Relaxed point defects in Ge2AsGa2Te (P-3m1)

Each is one defect in a periodic cell, named by the atoms that it adds and removes. Nearby atoms may have rearranged, and its site needn't be the most stable one. Unless it was free, the lattice is the bulk crystal's, which may come from another functional.

One Ge vacancy (As14Ga28Ge27Te14), relaxed in r2SCAN+rVV10:
83
Lattice="-8.0356 -6.9591 0 -2.0089 10.4386 0 -6.0267 -3.4795 -21.6083" pbc="T T T"
Ge -10.055 -3.522 -20.372
Ge -14.102 -3.45 -20.37
Ge -12.035 0.014 -20.375
Ge -10.034 3.463 -20.379
Ge -6.055 -3.097 -20.309
Ge -7.73 -0.233 -20.308
Ge -12.369 -7.134 -20.239
Ge -12.1 -4.714 -19.615
Ge -7.954 -4.59 -19.629
Ge -9.966 -1.154 -19.637
Ge -14.136 -1.063 -19.626
Ge -8.014 2.191 -19.623
Ge -12.137 2.361 -19.615
As -5.953 -1.12 -17.455
As -12.045 -4.621 -17.182
As -8.002 -4.611 -17.194
As -9.998 -1.156 -17.199
As -14.04 -1.119 -17.192
As -12.031 2.327 -17.181
As -7.992 2.315 -17.19
Ga -10.023 -5.781 -16.357
Ga -12.027 -2.294 -16.358
Ga -7.901 -2.246 -16.426
Ga -5.993 1.079 -16.372
Ga -14.113 1.233 -16.372
Ga -10.008 1.166 -16.353
Ga -8.003 4.652 -16.359
Ga -10.017 -5.783 -13.909
Ga -12.032 -2.306 -13.912
Ga -7.97 -2.289 -13.936
Ga -4.007 -2.291 -13.9
Ga -6.005 1.149 -13.897
Ga -10.026 1.174 -13.908
Ga -8.006 4.638 -13.912
Te -12.035 -4.626 -12.626
Te -8.003 -4.611 -12.641
Te -10.002 -1.161 -12.645
Te -6.001 -1.149 -12.59
Te -12.031 2.335 -12.616
Te -8.011 2.324 -12.615
Te -6.002 5.819 -12.626
Te -10.06 -5.809 -9.054
Te -8.048 -2.321 -9.054
Te -4.037 -2.33 -9.061
Te -10.062 1.153 -9.059
Te -6.044 1.15 -9.058
Te -8.047 4.632 -9.059
Te -4.029 4.638 -9.063
Ga -8.049 -4.645 -7.77
Ga -10.059 -1.162 -7.762
Ga -6.037 -1.167 -7.761
Ga -12.076 2.306 -7.762
Ga -8.053 2.311 -7.765
Ga -4.036 2.318 -7.77
Ga -6.038 5.791 -7.765
Ga -8.053 -4.647 -5.319
Ga -10.06 -1.168 -5.31
Ga -6.04 -1.17 -5.309
Ga -2.036 -1.177 -5.308
Ga -8.057 2.31 -5.314
Ga -4.04 2.315 -5.323
Ga -6.045 5.791 -5.31
As -8.05 -2.328 -4.453
As -2.032 1.15 -4.47
As -6.045 1.153 -4.453
As -8.054 4.63 -4.457
As -4.047 -2.34 -4.429
As -10.067 1.157 -4.444
As -4.029 4.631 -4.449
Ge -8.059 -2.351 -2.015
Ge -4.06 -2.343 -1.979
Ge -10.059 1.16 -2.004
Ge -6.043 1.15 -2.016
Ge -2.009 1.158 -2.037
Ge -8.074 4.637 -2.02
Ge -4.028 4.616 -2.009
Ge -8.053 -0.016 -1.214
Ge -4.024 -0.009 -1.217
Ge -10.066 3.483 -1.157
Ge -6.051 3.478 -1.219
Ge -2.018 3.458 -1.155
Ge -4.033 6.943 -1.213
Ge -6.077 -3.51 -1.122
